Relaxed surfaces of BaY3F9O2 (P-6m2)

Miller indices refer to the conventional cell with roughly a = 8.1 Å, c = 4.3 Å. A slab's termination, or an adsorbate's site, needn't be the most stable one. Unless it was free, the lattice is the bulk crystal's, which may come from another functional.

A (10-12) slab (6 Ba, 54 F, 12 O and 18 Y atoms), relaxed in r2SCAN+rVV10 with the first 33 atoms held:
90
Lattice="7.9613 0 0 0 14.4326 0 0 0 28.0124" pbc="T T F"
F 0 13.15 11.828
F 2.517 12.687 11.971
F 5.444 12.687 11.971
F 0 4.292 12.335
Ba 3.981 4.083 12.4
O 3.981 8.881 12.359
Y 3.981 11.161 12.443
F 1.678 10.373 12.686
F 6.283 10.373 12.686
F 0 8.522 13.258
F 2.18 0.684 13.45
F 5.781 0.684 13.45
Y 2.116 8.074 13.396
Y 5.846 8.074 13.396
O 3.981 9.325 13.798
F 3.981 6.563 13.863
F 1.464 6.1 14.006
F 6.498 6.1 14.006
O 0 2.293 14.394
Ba 0 11.928 14.435
F 3.981 12.137 14.371
Y 0 4.573 14.478
F 2.303 3.786 14.721
F 5.659 3.786 14.721
F 3.981 1.934 15.293
Y 1.865 1.487 15.432
Y 6.096 1.487 15.432
F 1.801 8.529 15.485
F 6.161 8.529 15.485
O 0 2.738 15.833
F 0 14.408 15.899
F 2.517 13.945 16.042
F 5.444 13.945 16.042
F 4.154 10.563 6.566
O 4.075 7.497 8.276
Y 4.074 9.831 8.435
F 1.475 3.308 8.613
F 0.151 7.116 8.716
F 1.971 9.242 8.861
F 6.201 9.164 8.878
Ba 3.801 1.989 8.957
F 2.386 0.026 9.312
F 5.525 0.183 9.25
F 6.86 4.828 9.294
Y 5.997 6.799 9.347
Y 2.184 6.843 9.445
O 4.085 7.946 9.719
F 4.255 5.443 10.016
F 4.108 11.005 10.191
O 0.016 1.092 10.301
Y 0.186 3.344 10.4
F 1.645 5.177 10.593
F 5.757 2.778 10.742
Ba 0.023 10.098 10.768
F 2.269 2.608 11.066
F 6.489 7.58 11.247
F 1.559 7.89 11.19
F 3.984 0.816 11.348
Y 1.81 0.194 11.409
Y 6.11 0.223 11.353
O 7.929 1.505 11.747
F 6.272 11.496 16.245
F 0.347 5.598 16.393
O 4.036 10.147 16.441
F 1.762 11.486 16.365
Ba 3.505 5.513 16.571
Y 3.991 12.422 16.584
F 0.085 9.632 17.014
F 2.42 2.563 17.366
F 3.985 7.807 17.517
Y 2.187 9.334 17.516
Y 5.957 9.491 17.5
F 5.573 1.935 17.559
O 4.034 10.573 17.882
F 5.545 4.998 18.296
F 1.398 7.395 18.308
Y 7.835 5.892 18.442
F 3.126 13.124 18.423
O 7.708 3.575 18.467
Ba 0.569 12.676 18.461
F 6.592 7.617 18.583
F 2.007 4.898 18.671
F 6.602 10.988 18.915
F 1.015 0.784 19.165
F 1.573 10.485 19.197
Y 1.622 2.754 19.321
Y 5.725 2.966 19.378
O 7.714 4.103 19.879
F 3.649 2.963 20.103
F 6.583 1.641 20.63

A (10-12) slab (6 Ba, 54 F, 12 O and 18 Y atoms), relaxed in r2SCAN+rVV10 with the first 34 atoms held:
90
Lattice="7.9613 0 0 0 14.4326 0 0 0 27.8695" pbc="T T F"
O 0 1.48 11.762
F 0 13.15 11.828
F 2.517 12.687 11.971
F 5.444 12.687 11.971
F 0 4.292 12.335
Ba 3.981 4.083 12.4
O 3.981 8.881 12.359
Y 3.981 11.161 12.443
F 1.678 10.373 12.686
F 6.283 10.373 12.686
F 0 8.522 13.258
F 2.18 0.684 13.45
F 5.781 0.684 13.45
Y 2.116 8.074 13.396
Y 5.846 8.074 13.396
O 3.981 9.325 13.798
F 3.981 6.563 13.863
F 1.464 6.1 14.006
F 6.498 6.1 14.006
O 0 2.293 14.394
Ba 0 11.928 14.435
F 3.981 12.137 14.371
Y 0 4.573 14.478
F 2.303 3.786 14.721
F 5.659 3.786 14.721
F 3.981 1.934 15.293
Y 1.865 1.487 15.432
Y 6.096 1.487 15.432
F 1.801 8.529 15.485
F 6.161 8.529 15.485
O 0 2.738 15.833
F 0 14.408 15.899
F 2.517 13.945 16.042
F 5.444 13.945 16.042
F 0 2.683 8.238
O 3.981 7.704 8.302
Y 3.981 9.931 8.54
F 1.875 10.093 8.518
F 6.086 10.093 8.518
Ba 3.981 2.06 8.93
F 0 7.197 9.05
F 2.476 0.118 9.268
F 5.485 0.118 9.268
F 1.388 4.782 9.443
F 6.573 4.782 9.443
F 3.981 5.37 9.577
Y 2.125 6.739 9.714
Y 5.837 6.739 9.714
O 3.981 8.133 9.746
Y 0 3.249 10.238
F 3.981 11.094 10.247
O 0 0.996 10.339
Ba 0 10.378 10.575
F 2.235 2.639 10.802
F 5.727 2.639 10.802
F 1.508 8.365 11.029
F 6.453 8.365 11.029
Y 1.848 0.217 11.346
Y 6.114 0.217 11.346
F 3.981 0.852 11.395
F 2.504 6.16 11.714
F 5.457 6.16 11.714
Ba 3.981 5.469 16.118
F 0 5.832 16.333
O 3.981 10.189 16.443
F 1.528 11.371 16.486
F 6.433 11.371 16.486
Y 3.981 12.455 16.571
F 3.981 7.809 17.391
F 0 8.589 17.417
Y 2.175 9.277 17.507
Y 5.786 9.277 17.507
F 2.087 1.911 17.668
F 5.874 1.911 17.668
O 3.981 10.566 17.899
F 2.461 4.866 18.198
F 5.501 4.866 18.198
Y 0 6.434 18.332
Ba 0 12.496 18.3
O 0 4.113 18.408
F 3.981 13.372 18.452
F 1.749 7.489 18.881
F 6.212 7.489 18.881
F 1.401 10.612 19.029
F 6.56 10.612 19.029
Y 1.832 3.181 19.283
Y 6.13 3.181 19.283
O 0 4.62 19.823
F 0 1.985 19.962
F 3.981 3.017 19.991

A (10-10) slab (2 Ba, 18 F, 4 O and 6 Y atoms), relaxed in r2SCAN+rVV10 with the first 12 atoms held:
30
Lattice="4.2607 0 0 0 7.9613 0 0 0 28.2599" pbc="T T F"
F 2.13 3.981 12.277
Ba 2.13 0 12.496
Y 0 3.981 12.641
F 0 1.678 13.465
F 0 6.283 13.465
O 0.753 3.981 14.795
O 3.508 3.981 14.795
F 0 0 15.403
Y 0 2.116 15.871
Y 0 5.846 15.871
F 2.13 1.801 16.053
F 2.13 6.161 16.053
O 0.745 0 7.974
O 3.516 0 7.974
F 0 3.981 8.469
Y 0 1.778 9.081
Y 0 6.184 9.081
F 2.13 1.839 9.671
F 2.13 6.123 9.671
F 0 0 10.762
F 0 2.54 11.114
F 0 5.421 11.114
F 0 3.981 17.564
F 0 1.33 17.961
F 0 6.631 17.961
Ba 2.13 3.981 19.271
Y 0 0 19.617
F 2.13 0 20.075
F 0 2.194 20.324
F 0 5.767 20.324
